Relaxed crystal structures

KTlCr2Se4 (P2/m), relaxed in r2SCAN:
{"group": "P2/m", "cell": {"a": 6.6, "b": 3.815, "c": 7.792, "beta": 106.35}, "sites": [["Tl", "1a", 0, 0, 0], ["K", "1e", 0.5, 0.5, 0], ["Cr", "1f", 0, 0.5, 0.5], ["Cr", "1g", 0.5, 0, 0.5], ["Se", "2m", 0.7743, 0, 0.32], ["Se", "2n", 0.2731, 0.5, 0.3207]]}

CrSeI (Pmmn), relaxed in r2SCAN:
{"group": "Pmmn", "origin": 2, "cell": {"a": 3.793, "b": 5.016, "c": 9.149}, "sites": [["Cr", "2a", 0.25, 0.25, 0.1168], ["Se", "2b", 0.25, 0.75, 0.0674], ["I", "2b", 0.75, 0.25, 0.3307]]}

TlCrSe2 (P63/mmc), relaxed in r2SCAN:
{"group": "P6_3/mmc", "cell": {"a": 3.788, "c": 15.13}, "sites": [["Cr", "2a", 0, 0, 0], ["Tl", "2d", "1/3", "2/3", 0.75], ["Se", "4f", "1/3", "2/3", 0.0895]]}

RbTl2Cr3Se6 (C2/m), relaxed in r2SCAN:
{"group": "C2/m", "cell": {"a": 6.61, "b": 11.447, "c": 7.917, "beta": 106.13}, "sites": [["Rb", "2a", 0, 0, 0], ["Tl", "4g", 0, 0.3336, 0], ["Cr", "2d", 0, 0.5, 0.5], ["Cr", "4h", 0, 0.1669, 0.5], ["Se", "4i", 0.772, 0, 0.3243], ["Se", "8j", 0.776, 0.3318, 0.3234]]}

TlPbCr3Se6 (C2), relaxed in r2SCAN:
{"group": "C2", "cell": {"a": 6.537, "b": 11.337, "c": 7.499, "beta": 107.07}, "sites": [["Tl", "2a", 0, 0.3333, 0], ["Pb", "2a", 0, 0.6647, 0], ["Cr", "2b", 0, 0.4991, 0.5], ["Cr", "2b", 0, 0.167, 0.5], ["Cr", "2b", 0, 0.8285, 0.5], ["Se", "4c", 0.7711, 0.0017, 0.3111], ["Se", "4c", 0.7638, 0.3307, 0.31], ["Se", "4c", 0.7735, 0.6625, 0.3096]]}
